Relaxed structures: I41/amd CaCrO4(100) on I-42d CuAlTe2(103)

3 cells of CaCrO4(100) on 2 of CuAlTe2(103), with [001] along [010]; the film is strained by +0.0% and −3.8% in the plane and +1.5% along its normal. The learned potential PET-MAD placed the film on the substrate, for up to three pairs of terminations. DFT then relaxed up to 6 Å on each side of the interface, with the rest of the substrate held and the rest of the film rigid, and the same atoms of each slab alone.

The interface (24 Al, 30 Ca, 30 Cr, 24 Cu, 120 O and 48 Te atoms), relaxed in r2SCAN+rVV10:
276
Lattice="6.0173 0 0 0 21.6546 0 0 0 51.2" pbc="T T F"
Te 1.397 9.537 6.78
Te 4.405 20.365 6.78
Te 1.445 5.44 7.371
Te 4.453 16.267 7.371
Cu 2.523 7.644 8.044
Cu 5.532 18.471 8.044
Te 1.476 1.235 8.284
Te 4.485 12.062 8.284
Cu 2.894 10.008 8.823
Cu 5.903 20.835 8.823
Al 2.328 3.642 8.878
Al 0.044 9.999 8.884
Al 5.337 14.47 8.878
Al 3.052 20.826 8.884
Te 4.637 7.777 9.458
Te 1.628 18.604 9.458
Cu 0.356 5.501 9.663
Cu 3.364 16.328 9.663
Te 4.558 3.654 10.249
Te 1.549 14.481 10.249
Cu 0.112 1.483 10.474
Cu 3.121 12.31 10.474
Te 1.502 10.383 11.115
Te 4.511 21.21 11.115
Al 3.035 8.252 11.468
Al 0.026 19.079 11.468
Te 1.451 6.178 11.901
Te 4.459 17.005 11.901
Al 3.009 4.098 12.317
Al 0 14.925 12.317
Te 1.504 1.974 12.703
Te 4.513 12.801 12.703
Cu 0 10.766 13.148
Cu 3.009 21.593 13.148
Te 4.566 8.686 13.563
Te 1.558 19.513 13.563
Cu 0 6.606 13.978
Cu 3.009 17.433 13.978
Te 4.513 4.571 14.423
Te 1.504 15.398 14.423
Al 0 2.446 14.809
Al 3.009 13.274 14.809
Te 4.459 0.367 15.225
Te 1.451 11.194 15.225
Al 3.009 9.114 15.64
Al 0 19.941 15.64
Te 1.504 6.99 16.026
Te 4.513 17.817 16.026
Cu 3.009 4.955 16.471
Cu 0 15.782 16.471
Te 1.558 2.875 16.887
Te 4.566 13.702 16.887
Cu 3.009 0.795 17.302
Cu 0 11.622 17.302
Te 4.513 9.587 17.747
Te 1.504 20.414 17.747
Al 0 7.463 18.133
Al 3.009 18.29 18.133
Te 4.459 5.383 18.548
Te 1.451 16.21 18.548
Al 0 3.303 18.964
Al 3.009 14.13 18.964
Te 4.513 1.179 19.35
Te 1.504 12.006 19.35
Cu 3.009 9.971 19.795
Cu 0 20.798 19.795
Te 1.558 7.891 20.21
Te 4.566 18.718 20.21
Cu 5.967 16.628 20.594
Cu 3.055 5.839 20.662
Te 1.547 3.799 21.029
Te 4.51 14.555 21.035
Al 3.046 1.689 21.48
Al 6.006 12.434 21.471
Te 1.46 21.261 21.799
Te 4.503 10.321 21.963
Al 3.045 19.266 22.297
Al 0.126 8.196 22.436
Te 1.556 17.047 22.526
Te 4.562 6.136 22.731
Cu 2.862 14.871 22.939
Cu 0.144 4.173 23.137
Te 4.7 2.09 23.462
Te 1.326 12.975 23.676
Cu 0.009 21.607 23.881
Al 5.537 17.447 24.003
Cu 2.233 10.679 24.196
Te 4.405 19.679 24.491
Te 1.417 8.369 24.725
Al 3.287 6.415 25.038
Te 4.124 15.584 25.022
Te 4.531 10.732 25.116
Te 1.582 4.447 25.237
Al 5.222 13.273 25.37
Al 3.133 2.318 25.548
Te 1.587 0.309 25.799
O 4.228 6.502 26.564
O 3.968 2.694 27.084
O 5.108 13.426 27.131
O 4.17 10.197 27.238
O 4.293 17.472 27.316
O 4.705 21.026 27.392
Cr 3.579 6.476 28.18
O 2.924 14.946 28.236
O 0.041 4.162 28.281
O 2.598 5.166 28.318
O 2.584 7.777 28.303
O 0.321 15.99 28.305
Cr 5.068 2.862 28.414
O 0.178 8.756 28.38
O 2.809 12.369 28.382
Cr 3.885 13.617 28.392
Cr 5.25 10.087 28.536
O 0.28 11.365 28.545
Cr 5.333 17.297 28.537
O 0.061 1.595 28.566
Ca 2.059 2.837 28.632
Ca 0.667 6.45 28.556
Ca 2.235 10.069 28.65
O 0.322 18.589 28.594
O 2.746 19.615 28.582
Ca 0.873 13.715 28.678
Ca 2.343 17.305 28.654
Ca 0.714 20.912 28.666
Cr 3.736 20.928 28.679
O 2.754 0.589 28.836
O 4.63 6.483 29.437
O 4.149 3.015 29.754
O 4.752 13.686 29.775
O 4.29 10.055 29.864
O 4.395 17.153 29.877
O 4.75 20.806 29.964
O 1.137 6.419 30.85
O 1.676 2.881 30.885
O 1.714 10.006 30.881
O 1.262 13.672 30.888
O 1.761 17.184 30.881
O 1.261 20.853 30.913
O 3.166 5.131 32.112
Cr 2.163 6.423 32.149
O 3.161 7.722 32.115
O 3.216 0.512 32.217
O 5.755 1.532 32.173
Cr 0.714 2.841 32.212
Ca 3.724 2.815 32.167
O 5.73 4.137 32.231
Ca 5.171 6.43 32.173
O 5.754 8.72 32.21
Cr 0.733 10.021 32.2
Ca 3.743 10.03 32.201
O 5.773 11.331 32.185
O 3.219 12.336 32.18
Cr 2.24 13.646 32.212
Ca 5.241 13.635 32.179
O 3.234 14.941 32.225
O 5.789 15.929 32.219
Cr 0.76 17.229 32.186
Ca 3.774 17.249 32.198
O 5.801 18.537 32.162
O 3.224 19.545 32.223
Cr 2.242 20.853 32.214
Ca 5.25 20.854 32.223
O 1.73 2.818 33.494
O 1.232 6.415 33.494
O 1.73 10.036 33.494
O 1.232 13.633 33.494
O 1.73 17.254 33.494
O 1.232 20.851 33.494
O 4.24 2.815 34.507
O 4.738 6.421 34.507
O 4.24 10.033 34.507
O 4.738 13.64 34.507
O 4.24 17.252 34.507
O 4.738 20.858 34.507
O 2.72 0.466 35.829
O 0.239 1.55 35.827
Ca 2.232 2.813 35.831
Cr 5.224 2.812 35.831
O 0.236 4.077 35.835
O 2.725 5.159 35.832
Ca 0.728 6.421 35.831
Cr 3.754 6.423 35.831
O 2.72 7.684 35.829
O 0.239 8.768 35.827
Ca 2.232 10.031 35.831
Cr 5.224 10.03 35.831
O 0.236 11.295 35.835
O 2.725 12.377 35.832
Ca 0.728 13.639 35.831
Cr 3.754 13.641 35.831
O 2.72 14.903 35.829
O 0.239 15.986 35.827
Ca 2.232 17.249 35.831
Cr 5.224 17.248 35.831
O 0.236 18.513 35.835
O 2.725 19.595 35.832
Ca 0.728 20.857 35.831
Cr 3.754 20.859 35.831
O 4.24 2.805 37.155
O 4.738 6.427 37.156
O 4.24 10.024 37.155
O 4.738 13.645 37.156
O 4.24 17.242 37.155
O 4.738 20.863 37.156
O 1.729 2.812 38.168
O 1.231 6.424 38.169
O 1.729 10.03 38.168
O 1.231 13.642 38.169
O 1.729 17.249 38.168
O 1.231 20.861 38.169
O 3.198 0.508 39.465
O 5.782 1.506 39.465
Cr 0.743 2.813 39.467
Ca 3.755 2.812 39.491
O 5.777 4.117 39.457
O 3.201 5.115 39.451
Cr 2.22 6.42 39.465
Ca 5.223 6.421 39.49
O 3.198 7.726 39.465
O 5.782 8.725 39.465
Cr 0.743 10.032 39.467
Ca 3.755 10.03 39.491
O 5.777 11.335 39.457
O 3.201 12.333 39.451
Cr 2.22 13.638 39.465
Ca 5.223 13.64 39.49
O 3.198 14.945 39.465
O 5.782 15.943 39.465
Cr 0.743 17.25 39.467
Ca 3.755 17.248 39.491
O 5.777 18.553 39.457
O 3.201 19.551 39.451
Cr 2.22 20.856 39.465
Ca 5.223 20.858 39.49
O 1.718 2.819 40.78
O 1.246 6.413 40.78
O 1.718 10.038 40.78
O 1.246 13.631 40.78
O 1.718 17.256 40.78
O 1.246 20.849 40.78
O 4.312 2.81 41.814
O 4.668 6.407 41.813
O 4.312 10.029 41.814
O 4.668 13.625 41.813
O 4.312 17.247 41.814
O 4.668 20.843 41.813
Ca 2.252 2.804 43.036
Ca 0.707 6.412 43.036
Ca 2.252 10.023 43.036
Ca 0.707 13.631 43.036
Ca 2.252 17.241 43.036
Ca 0.707 20.849 43.036
O 2.732 0.496 43.217
O 0.231 1.501 43.215
Cr 5.242 2.804 43.173
O 0.229 4.106 43.232
O 2.734 5.11 43.228
Cr 3.739 6.413 43.173
O 2.732 7.714 43.217
O 0.231 8.72 43.215
Cr 5.242 10.022 43.173
O 0.229 11.325 43.232
O 2.734 12.329 43.228
Cr 3.739 13.631 43.173
O 2.732 14.932 43.217
O 0.231 15.938 43.215
Cr 5.242 17.24 43.173
O 0.229 18.543 43.232
O 2.734 19.547 43.228
Cr 3.739 20.849 43.173
O 4.207 2.798 44.404
O 4.772 6.419 44.404
O 4.207 10.016 44.404
O 4.772 13.637 44.404
O 4.207 17.234 44.404
O 4.772 20.855 44.404

The strained slab of I41/amd CaCrO4(100) alone (30 Ca, 30 Cr and 120 O atoms), relaxed in r2SCAN+rVV10:
180
Lattice="6.0173 0 0 0 21.6546 0 0 0 30.24" pbc="T T F"
O 4.209 2.803 6.546
O 4.769 6.417 6.546
O 4.208 10.02 6.546
O 4.769 13.637 6.547
O 4.208 17.238 6.546
O 4.769 20.854 6.546
O 2.727 0.499 7.737
O 0.234 1.505 7.739
O 0.233 4.107 7.731
O 2.728 5.114 7.733
O 2.727 7.717 7.736
O 0.233 8.723 7.739
O 0.233 11.325 7.73
O 2.727 12.332 7.731
O 2.727 14.935 7.74
O 0.234 15.941 7.741
O 0.233 18.544 7.728
O 2.728 19.55 7.732
Cr 5.24 2.806 7.779
Cr 3.738 6.416 7.779
Cr 5.239 10.024 7.778
Cr 3.738 13.634 7.779
Cr 5.239 17.242 7.779
Cr 3.738 20.852 7.779
Ca 2.253 2.807 7.906
Ca 0.707 6.415 7.906
Ca 2.253 10.025 7.906
Ca 0.707 13.633 7.907
Ca 2.253 17.243 7.906
Ca 0.707 20.851 7.906
O 4.306 2.809 9.136
O 4.671 6.415 9.136
O 4.306 10.028 9.136
O 4.672 13.63 9.136
O 4.306 17.247 9.136
O 4.672 20.85 9.136
O 1.719 2.814 10.173
O 1.242 6.422 10.173
O 1.719 10.033 10.173
O 1.242 13.639 10.173
O 1.719 17.252 10.173
O 1.242 20.858 10.173
O 3.202 0.511 11.493
O 5.776 1.51 11.495
Cr 0.74 2.817 11.486
Ca 3.754 2.814 11.455
O 5.773 4.12 11.488
O 3.204 5.119 11.492
Cr 2.22 6.423 11.486
Ca 5.224 6.425 11.455
O 3.202 7.729 11.493
O 5.776 8.728 11.495
Cr 0.74 10.035 11.486
Ca 3.754 10.033 11.455
O 5.773 11.338 11.488
O 3.204 12.337 11.492
Cr 2.22 13.64 11.486
Ca 5.224 13.643 11.455
O 3.202 14.947 11.492
O 5.776 15.947 11.495
Cr 0.74 17.253 11.486
Ca 3.754 17.251 11.455
O 5.773 18.557 11.489
O 3.204 19.555 11.492
Cr 2.22 20.859 11.486
Ca 5.224 20.861 11.454
O 1.729 2.822 12.784
O 1.231 6.419 12.783
O 1.729 10.041 12.784
O 1.231 13.637 12.783
O 1.729 17.259 12.784
O 1.231 20.855 12.783
O 4.239 2.82 13.797
O 4.737 6.426 13.796
O 4.239 10.038 13.797
O 4.737 13.644 13.796
O 4.239 17.256 13.797
O 4.737 20.863 13.796
O 2.72 0.471 15.119
O 0.238 1.554 15.116
Ca 2.231 2.818 15.121
Cr 5.224 2.817 15.121
O 0.235 4.082 15.124
O 2.724 5.163 15.122
Ca 0.727 6.426 15.121
Cr 3.753 6.428 15.121
O 2.72 7.689 15.119
O 0.238 8.773 15.116
Ca 2.231 10.036 15.121
Cr 5.224 10.035 15.121
O 0.235 11.3 15.124
O 2.724 12.382 15.122
Ca 0.727 13.644 15.121
Cr 3.753 13.646 15.121
O 2.72 14.907 15.119
O 0.238 15.991 15.116
Ca 2.231 17.254 15.121
Cr 5.224 17.253 15.121
O 0.235 18.518 15.124
O 2.724 19.6 15.122
Ca 0.727 20.862 15.121
Cr 3.753 20.864 15.121
O 4.239 2.81 16.445
O 4.737 6.432 16.445
O 4.239 10.028 16.445
O 4.737 13.65 16.445
O 4.239 17.246 16.445
O 4.737 20.868 16.445
O 1.728 2.817 17.458
O 1.23 6.429 17.458
O 1.728 10.035 17.458
O 1.23 13.647 17.458
O 1.728 17.253 17.458
O 1.23 20.865 17.458
O 5.776 4.121 18.747
O 3.2 5.12 18.74
O 5.776 11.34 18.747
O 3.2 12.338 18.74
O 5.776 18.558 18.747
O 3.2 19.556 18.74
O 3.197 0.513 18.755
O 5.782 1.511 18.755
Cr 0.742 2.818 18.756
Ca 3.754 2.816 18.781
Cr 2.219 6.424 18.755
Ca 5.222 6.426 18.78
O 3.197 7.731 18.755
O 5.782 8.729 18.755
Cr 0.742 10.036 18.756
Ca 3.754 10.034 18.781
Cr 2.219 13.642 18.755
Ca 5.222 13.644 18.78
O 3.197 14.949 18.755
O 5.782 15.947 18.755
Cr 0.742 17.255 18.756
Ca 3.754 17.253 18.781
Cr 2.219 20.86 18.755
Ca 5.222 20.863 18.78
O 1.717 2.824 20.07
O 1.245 6.417 20.069
O 1.717 10.042 20.07
O 1.245 13.635 20.069
O 1.717 17.261 20.07
O 1.245 20.854 20.069
O 4.311 2.815 21.104
O 4.667 6.412 21.103
O 4.311 10.033 21.104
O 4.667 13.63 21.103
O 4.311 17.252 21.104
O 4.667 20.848 21.103
Ca 2.252 2.809 22.326
Ca 0.707 6.417 22.326
Ca 2.252 10.027 22.326
Ca 0.707 13.635 22.326
Ca 2.252 17.245 22.326
Ca 0.707 20.854 22.326
O 2.731 0.5 22.507
O 0.23 1.506 22.504
Cr 5.241 2.808 22.463
O 0.228 4.111 22.522
O 2.733 5.115 22.518
Cr 3.738 6.417 22.462
O 2.731 7.719 22.507
O 0.23 8.724 22.504
Cr 5.241 10.027 22.463
O 0.228 11.329 22.522
O 2.733 12.333 22.518
Cr 3.738 13.635 22.462
O 2.731 14.937 22.507
O 0.23 15.943 22.504
Cr 5.241 17.245 22.463
O 0.228 18.547 22.522
O 2.733 19.551 22.518
Cr 3.738 20.854 22.462
O 4.206 2.803 23.693
O 4.771 6.423 23.694
O 4.206 10.021 23.693
O 4.771 13.642 23.694
O 4.206 17.239 23.693
O 4.771 20.86 23.694

The interface (24 Al, 30 Ca, 30 Cr, 24 Cu, 120 O and 48 Te atoms), relaxed in r2SCAN+rVV10:
276
Lattice="6.0173 0 0 0 21.6546 0 0 0 51.84" pbc="T T F"
Te 1.378 0.343 6.582
Te 4.387 11.17 6.582
Te 4.44 6.945 7.475
Te 1.431 17.773 7.475
Al 5.437 9.341 7.832
Al 2.428 20.169 7.832
Te 4.505 2.772 8.451
Te 1.496 13.599 8.451
Cu 0.205 0.694 8.804
Al 5.596 5.061 8.783
Cu 3.213 11.521 8.804
Al 2.587 15.888 8.783
Te 1.544 9.521 9.354
Te 4.553 20.349 9.354
Cu 3.125 7.452 9.658
Cu 0.116 18.279 9.658
Te 1.629 5.407 10.29
Te 4.637 16.235 10.29
Al 3.04 3.16 10.577
Al 0.031 13.988 10.577
Te 1.439 1.139 11.029
Te 4.448 11.966 11.029
Al 0.028 9.921 11.453
Al 3.037 20.748 11.453
Te 4.518 7.807 11.819
Te 1.509 18.634 11.819
Cu 0 5.75 12.272
Cu 3.009 16.577 12.272
Te 4.566 3.67 12.688
Te 1.558 14.497 12.688
Cu 0 1.59 13.103
Cu 3.009 12.417 13.103
Te 1.504 10.382 13.548
Te 4.513 21.209 13.548
Al 3.009 8.258 13.934
Al 0 19.085 13.934
Te 1.451 6.178 14.35
Te 4.459 17.005 14.35
Al 3.009 4.098 14.765
Al 0 14.925 14.765
Te 1.504 1.974 15.151
Te 4.513 12.801 15.151
Cu 0 10.766 15.596
Cu 3.009 21.593 15.596
Te 4.566 8.686 16.011
Te 1.558 19.513 16.011
Cu 0 6.606 16.427
Cu 3.009 17.433 16.427
Te 4.513 4.571 16.872
Te 1.504 15.398 16.872
Al 0 2.446 17.258
Al 3.009 13.274 17.258
Te 4.459 0.367 17.673
Te 1.451 11.194 17.673
Al 3.009 9.114 18.088
Al 0 19.941 18.088
Te 1.504 6.99 18.474
Te 4.513 17.817 18.474
Cu 3.009 4.955 18.919
Cu 0 15.782 18.919
Te 1.558 2.875 19.335
Te 4.566 13.702 19.335
Cu 3.009 0.795 19.75
Cu 0 11.622 19.75
Te 4.513 9.587 20.195
Te 1.504 20.414 20.195
Al 0 7.463 20.581
Al 3.009 18.29 20.581
Te 4.472 5.391 21.041
Te 1.424 16.234 20.984
Al 2.971 14.146 21.391
Al 0.106 3.345 21.495
Te 4.565 1.232 21.775
Te 1.472 11.999 21.766
Cu 2.96 9.957 22.246
Cu 0.005 20.84 22.27
Te 1.511 7.856 22.711
Te 4.583 18.705 22.665
Cu 0.169 16.653 23.186
Cu 3.295 5.913 23.3
Te 4.467 14.668 23.452
Te 1.67 3.83 23.586
Al 5.925 12.482 23.836
Al 3.258 1.692 24.015
Al 5.413 8.035 24.247
Al 2.53 18.92 24.255
Te 1.535 21.317 24.308
Te 4.294 10.415 24.409
Cu 2.377 14.981 24.832
Cu 5.673 4.115 25.107
Te 1.252 17.139 25.446
Te 4.375 6.22 25.619
Te 1.076 13.152 25.964
Te 4.608 2.093 26.201
Cu 2.723 11.293 26.185
Cu 0.7 0.765 26.429
O 1.681 0.467 28.011
O 2.276 3.947 28.058
O 1.8 7.647 28.068
O 2.495 11.045 28.064
O 1.924 14.977 28.145
O 2.404 18.443 28.106
O 0.269 5.277 29.247
O 3.812 6.288 29.24
O 0.47 12.467 29.226
O 3.929 13.517 29.208
O 0.309 19.747 29.229
O 3.769 20.749 29.178
Cr 2.737 0.374 29.294
O 0.263 2.671 29.328
Cr 1.277 3.975 29.32
Cr 2.83 7.607 29.307
O 3.869 8.891 29.299
O 0.372 9.87 29.33
Cr 1.425 11.131 29.332
O 0.367 17.143 29.294
Cr 1.347 18.463 29.326
O 3.719 1.678 29.394
Ca 4.268 3.987 29.404
Ca 5.855 7.561 29.439
Cr 2.934 14.83 29.387
Ca 5.958 14.8 29.448
O 3.945 16.126 29.447
Ca 5.759 0.384 29.472
Ca 4.418 11.211 29.471
Ca 4.338 18.44 29.469
O 1.809 0.27 30.644
O 2.234 4.016 30.657
O 1.899 7.58 30.662
O 2.352 11.195 30.684
O 1.969 14.725 30.715
O 2.263 18.495 30.691
O 5.309 0.328 31.722
O 4.83 3.986 31.704
O 5.341 7.562 31.712
O 4.89 11.216 31.719
O 5.37 14.75 31.713
O 4.859 18.446 31.717
Ca 1.337 0.359 33.004
Cr 4.341 0.354 33.042
O 3.358 1.661 33.023
O 0.786 2.664 32.995
Ca 2.808 3.97 32.999
Cr 5.82 3.971 33.011
O 0.79 5.273 33.025
O 3.373 6.272 33.039
Ca 1.357 7.574 33.001
Cr 4.361 7.573 33.026
O 3.381 8.88 33.018
O 0.817 9.882 33.028
Ca 2.845 11.183 33.016
Cr 5.857 11.191 33.041
O 3.389 13.486 33.048
Ca 1.37 14.795 33.022
Cr 4.375 14.786 33.018
O 3.397 16.096 32.997
O 0.804 17.101 33.009
Ca 2.827 18.4 33.012
Cr 5.841 18.41 33.03
O 0.828 12.489 33.066
O 0.808 19.711 33.062
O 3.356 20.708 33.062
O 5.348 0.363 34.325
O 4.851 3.96 34.325
O 5.348 7.582 34.325
O 4.851 11.178 34.325
O 5.348 14.8 34.325
O 4.851 18.396 34.325
O 1.842 0.361 35.338
O 2.34 3.967 35.338
O 1.842 7.579 35.338
O 2.34 11.185 35.338
O 1.842 14.797 35.338
O 2.34 18.403 35.338
Cr 2.826 0.358 36.662
Ca 5.851 0.359 36.663
O 3.855 1.622 36.666
O 0.327 2.704 36.663
Cr 1.356 3.969 36.663
Ca 4.347 3.967 36.662
O 0.322 5.23 36.661
O 3.858 6.313 36.658
Cr 2.826 7.576 36.662
Ca 5.851 7.577 36.663
O 3.855 8.841 36.666
O 0.327 9.922 36.663
Cr 1.356 11.187 36.663
Ca 4.347 11.185 36.662
O 0.322 12.448 36.661
O 3.858 13.531 36.658
Cr 2.826 14.794 36.662
Ca 5.851 14.795 36.663
O 3.855 16.059 36.666
O 0.327 17.141 36.663
Cr 1.356 18.405 36.663
Ca 4.347 18.403 36.662
O 0.322 19.666 36.661
O 3.858 20.75 36.658
O 1.842 0.351 37.986
O 2.34 3.973 37.987
O 1.842 7.569 37.986
O 2.34 11.191 37.987
O 1.842 14.787 37.986
O 2.34 18.409 37.987
O 5.348 0.358 38.999
O 4.85 3.97 39
O 5.348 7.576 38.999
O 4.85 11.188 39
O 5.348 14.794 38.999
O 4.85 18.406 39
Ca 1.357 0.357 40.322
Cr 4.362 0.359 40.298
O 3.379 1.662 40.289
O 0.803 2.66 40.282
Ca 2.825 3.967 40.321
Cr 5.839 3.965 40.297
O 0.8 5.272 40.296
O 3.384 6.27 40.297
Ca 1.357 7.575 40.322
Cr 4.362 7.577 40.298
O 3.379 8.88 40.289
O 0.803 9.879 40.282
Ca 2.825 11.185 40.321
Cr 5.839 11.183 40.297
O 0.8 12.49 40.296
O 3.384 13.488 40.297
Ca 1.357 14.793 40.322
Cr 4.362 14.795 40.298
O 3.379 16.099 40.289
O 0.803 17.097 40.282
Ca 2.825 18.403 40.321
Cr 5.839 18.401 40.297
O 0.8 19.708 40.296
O 3.384 20.707 40.297
O 5.337 0.365 41.612
O 4.865 3.958 41.611
O 5.337 7.583 41.612
O 4.865 11.176 41.611
O 5.337 14.801 41.612
O 4.865 18.394 41.611
O 1.914 0.356 42.645
O 2.269 3.952 42.644
O 1.914 7.574 42.645
O 2.269 11.171 42.644
O 1.914 14.792 42.645
O 2.269 18.389 42.644
Ca 5.872 0.35 43.867
Ca 4.326 3.958 43.867
Ca 5.872 7.568 43.867
Ca 4.326 11.176 43.867
Ca 5.872 14.786 43.867
Ca 4.326 18.394 43.867
Cr 2.843 0.349 44.005
Cr 1.341 3.958 44.004
O 0.333 5.259 44.049
O 3.85 6.265 44.046
Cr 2.843 7.568 44.005
Cr 1.341 11.176 44.004
O 0.333 12.478 44.049
O 3.85 13.483 44.046
Cr 2.843 14.786 44.005
Cr 1.341 18.394 44.004
O 0.333 19.696 44.049
O 3.85 20.701 44.046
O 3.848 1.652 44.063
O 0.336 2.656 44.06
O 3.848 8.87 44.063
O 0.336 9.874 44.06
O 3.848 16.088 44.063
O 0.336 17.092 44.06
O 1.809 0.343 45.235
O 2.374 3.964 45.236
O 1.809 7.562 45.235
O 2.374 11.182 45.236
O 1.809 14.78 45.235
O 2.374 18.401 45.236
